Relaxed crystal structures

Rb2AgRuCl6 (C2/m), relaxed in r2SCAN+rVV10:
{"group": "C2/m", "cell": {"a": 11.766, "b": 6.913, "c": 6.602, "beta": 100.54}, "sites": [["Rb", "4i", 0.3301, 0, 0.255], ["Ag", "2a", 0, 0, 0], ["Ru", "2c", 0, 0, 0.5], ["Cl", "4i", 0.1654, 0, 0.775], ["Cl", "8j", 0.0852, 0.2427, 0.3211]]}

Rb2TcCl6 (Fm-3m), relaxed in r2SCAN+rVV10:
{"group": "Fm-3m", "cell": {"a": 9.867}, "sites": [["Rb", "8c", 0.25, 0.25, 0.25], ["Tc", "4a", 0, 0, 0], ["Cl", "24e", 0.2394, 0, 0]]}

RbFeCl4 (I-42m), relaxed in r2SCAN+rVV10:
{"group": "I-42m", "cell": {"a": 6.802, "c": 8.29}, "sites": [["Rb", "2b", 0, 0, 0.5], ["Fe", "2a", 0, 0, 0], ["Cl", "8i", 0.1846, 0.1846, 0.1567]]}

Rb2AgFeCl6 (Fm-3m), relaxed in r2SCAN+rVV10:
{"group": "Fm-3m", "cell": {"a": 10.059}, "sites": [["Rb", "8c", 0.25, 0.25, 0.25], ["Fe", "4a", 0, 0, 0], ["Ag", "4b", 0.5, 0.5, 0.5], ["Cl", "24e", 0.2372, 0, 0]]}

Rb2AgFeCl6 (Fm-3m), relaxed in HSE06:
{"group": "Fm-3m", "cell": {"a": 10.238}, "sites": [["Rb", "8c", 0.25, 0.25, 0.25], ["Fe", "4a", 0, 0, 0], ["Ag", "4b", 0.5, 0.5, 0.5], ["Cl", "24e", 0.2337, 0, 0]]}

Rb2NiPdCl6 (Fm-3m), relaxed in r2SCAN+rVV10:
{"group": "Fm-3m", "cell": {"a": 9.754}, "sites": [["Rb", "8c", 0.25, 0.25, 0.25], ["Ni", "4a", 0, 0, 0], ["Pd", "4b", 0.5, 0.5, 0.5], ["Cl", "24e", 0.244, 0, 0]]}

Rb2NiPtCl6 (Fm-3m), relaxed in r2SCAN+rVV10:
{"group": "Fm-3m", "cell": {"a": 9.755}, "sites": [["Rb", "8c", 0.25, 0.25, 0.25], ["Ni", "4a", 0, 0, 0], ["Pt", "4b", 0.5, 0.5, 0.5], ["Cl", "24e", 0.2453, 0, 0]]}

Rb2LiCuCl6 (Fm-3m), relaxed in r2SCAN+rVV10:
{"group": "Fm-3m", "cell": {"a": 9.775}, "sites": [["Rb", "8c", 0.25, 0.25, 0.25], ["Cu", "4a", 0, 0, 0], ["Li", "4b", 0.5, 0.5, 0.5], ["Cl", "24e", 0.2404, 0, 0]]}

Rb2AgFeCl6 (I4/m), relaxed in r2SCAN+rVV10:
{"group": "I4/m", "cell": {"a": 7.09, "c": 10.123}, "sites": [["Rb", "4d", 0, 0.5, 0.25], ["Fe", "2a", 0, 0, 0], ["Ag", "2b", 0, 0, 0.5], ["Cl", "8h", 0.22, 0.2549, 0], ["Cl", "4e", 0, 0, 0.236]]}

Rb2HgNiCl6 (Fm-3m), relaxed in r2SCAN+rVV10:
{"group": "Fm-3m", "cell": {"a": 10.04}, "sites": [["Rb", "8c", 0.25, 0.25, 0.25], ["Ni", "4a", 0, 0, 0], ["Hg", "4b", 0.5, 0.5, 0.5], ["Cl", "24e", 0.2377, 0, 0]]}

Rb2HgNiCl6 (I4/mmm), relaxed in HSE06:
{"group": "I4/mmm", "cell": {"a": 7.306, "c": 10.049}, "sites": [["Rb", "4d", 0, 0.5, 0.25], ["Hg", "2a", 0, 0, 0], ["Ni", "2b", 0, 0, 0.5], ["Cl", "4e", 0, 0, 0.2461], ["Cl", "8h", 0.2697, 0.2697, 0]]}

Rb2HgNiCl6 (P-3m1), relaxed in r2SCAN+rVV10:
{"group": "P-3m1", "cell": {"a": 6.981, "c": 6.316}, "sites": [["Rb", "2d", "1/3", "2/3", 0.2728], ["Hg", "1a", 0, 0, 0], ["Ni", "1b", 0, 0, 0.5], ["Cl", "6i", 0.1639, 0.8361, 0.7222]]}

Rb2HgNiCl6 (R-3m), relaxed in r2SCAN+rVV10:
{"group": "R-3m", "cell": {"a": 7.074, "c": 36.105}, "sites": [["Rb", "6c", 0, 0, 0.1252], ["Rb", "6c", 0, 0, 0.2923], ["Ni", "3a", 0, 0, 0], ["Ni", "3b", 0, 0, 0.5], ["Hg", "6c", 0, 0, 0.4129], ["Cl", "18h", 0.1627, 0.8373, 0.4614], ["Cl", "18h", 0.8244, 0.1756, 0.3719]]}

Rb2AgFeCl6 (R-3m), relaxed in r2SCAN+rVV10:
{"group": "R-3m", "cell": {"a": 7.068, "c": 36.192}, "sites": [["Rb", "6c", 0, 0, 0.125], ["Rb", "6c", 0, 0, 0.2924], ["Fe", "3a", 0, 0, 0], ["Fe", "3b", 0, 0, 0.5], ["Ag", "6c", 0, 0, 0.4126], ["Cl", "18h", 0.1631, 0.8369, 0.4626], ["Cl", "18h", 0.8247, 0.1753, 0.3717]]}

Rb2AgFeCl6 (C2/m), relaxed in r2SCAN+rVV10:
{"group": "C2/m", "cell": {"a": 12.285, "b": 7.122, "c": 7.147, "beta": 125.54}, "sites": [["Rb", "4i", 0.2502, 0, 0.7506], ["Ag", "2a", 0, 0, 0], ["Fe", "2d", 0, 0.5, 0.5], ["Cl", "4i", 0.2614, 0, 0.2427], ["Cl", "8j", 0.0094, 0.2633, 0.2735]]}

Rb2AgFeCl6 (R-3m), relaxed in r2SCAN+rVV10:
{"group": "R-3m", "cell": {"a": 7.041, "c": 36.579}, "sites": [["Rb", "6c", 0, 0, 0.1189], ["Rb", "6c", 0, 0, 0.294], ["Ag", "3a", 0, 0, 0], ["Ag", "3b", 0, 0, 0.5], ["Fe", "6c", 0, 0, 0.4145], ["Cl", "18h", 0.1638, 0.8362, 0.451], ["Cl", "18h", 0.8414, 0.1586, 0.376]]}
